Relaxed structures: Mo(110) on Sr-ended SrHfO3(010) (orthorhombic perovskite structure)

The metal film is strained to fit the substrate, and the learned potential PET-MAD placed it. DFT then relaxed the substrate's upper half and the film's two nearest planes, with the rest of the film rigid.

The substrate's slab alone (8 Hf, 24 O and 8 Sr atoms), relaxed in r2SCAN+rVV10:
40
Lattice="5.7537 5.781 0 -5.7537 5.781 0 0 0 26.3443" pbc="T T F"
O 1.328 4.439 5.5
O -4.205 7.33 5.503
O 1.549 7.33 5.503
O 1.328 10.22 5.5
Hf 0.057 2.867 5.801
Hf -2.933 5.758 5.801
Hf 2.821 5.758 5.801
Hf 0.057 8.648 5.801
O -1.362 1.368 6.042
O -1.515 4.258 6.043
O 4.238 4.258 6.043
O -1.362 7.149 6.042
O 0.405 2.977 7.725
Sr -0.032 5.629 7.725
O -3.282 5.868 7.725
O 2.471 5.868 7.725
Sr -2.844 8.519 7.725
Sr 2.909 8.519 7.725
O 0.405 8.758 7.725
Sr -0.032 11.41 7.725
O -1.185 1.202 9.551
O -1.688 4.093 9.552
O 4.065 4.093 9.552
O -1.185 6.984 9.551
Hf 0.018 2.92 9.819
Hf -2.892 5.809 9.819
Hf 2.861 5.809 9.819
Hf 0.018 8.701 9.819
O 1.714 1.733 10.037
O -4.587 4.623 10.038
O 1.167 4.623 10.038
O 1.714 7.514 10.037
Sr -0.117 0.222 11.659
Sr -2.758 3.112 11.659
Sr 2.996 3.112 11.659
Sr -0.117 6.003 11.659
O -0.337 2.755 11.81
O -2.534 5.645 11.81
O 3.22 5.645 11.81
O -0.337 8.536 11.81

The strained film alone (36 Mo atoms), relaxed in r2SCAN+rVV10:
36
Lattice="5.7537 5.781 0 -5.7537 5.781 0 0 0 26.3443" pbc="T T F"
Mo -0.767 2.352 14.237
Mo 2.43 2.994 14.237
Mo -2.685 4.279 14.237
Mo 0.512 4.921 14.237
Mo 3.708 5.564 14.237
Mo -4.603 6.206 14.237
Mo -1.406 6.848 14.237
Mo 1.79 7.491 14.237
Mo -0.128 9.418 14.237
Mo 0.834 2.673 16.293
Mo -1.084 4.6 16.293
Mo 2.112 5.242 16.293
Mo 5.309 5.884 16.293
Mo -3.002 6.527 16.293
Mo 0.195 7.169 16.293
Mo 3.391 7.811 16.293
Mo -1.723 9.096 16.293
Mo 1.473 9.738 16.293
Mo -0.764 2.351 18.479
Mo 2.432 2.994 18.479
Mo -2.682 4.279 18.479
Mo 0.514 4.921 18.479
Mo 3.711 5.563 18.479
Mo -4.6 6.206 18.479
Mo -1.404 6.848 18.479
Mo 1.793 7.49 18.479
Mo -0.125 9.417 18.479
Mo 0.834 2.673 20.702
Mo -1.084 4.6 20.702
Mo 2.113 5.242 20.702
Mo 5.309 5.884 20.702
Mo -3.002 6.527 20.702
Mo 0.195 7.169 20.702
Mo 3.391 7.811 20.702
Mo -1.723 9.096 20.702
Mo 1.473 9.738 20.702
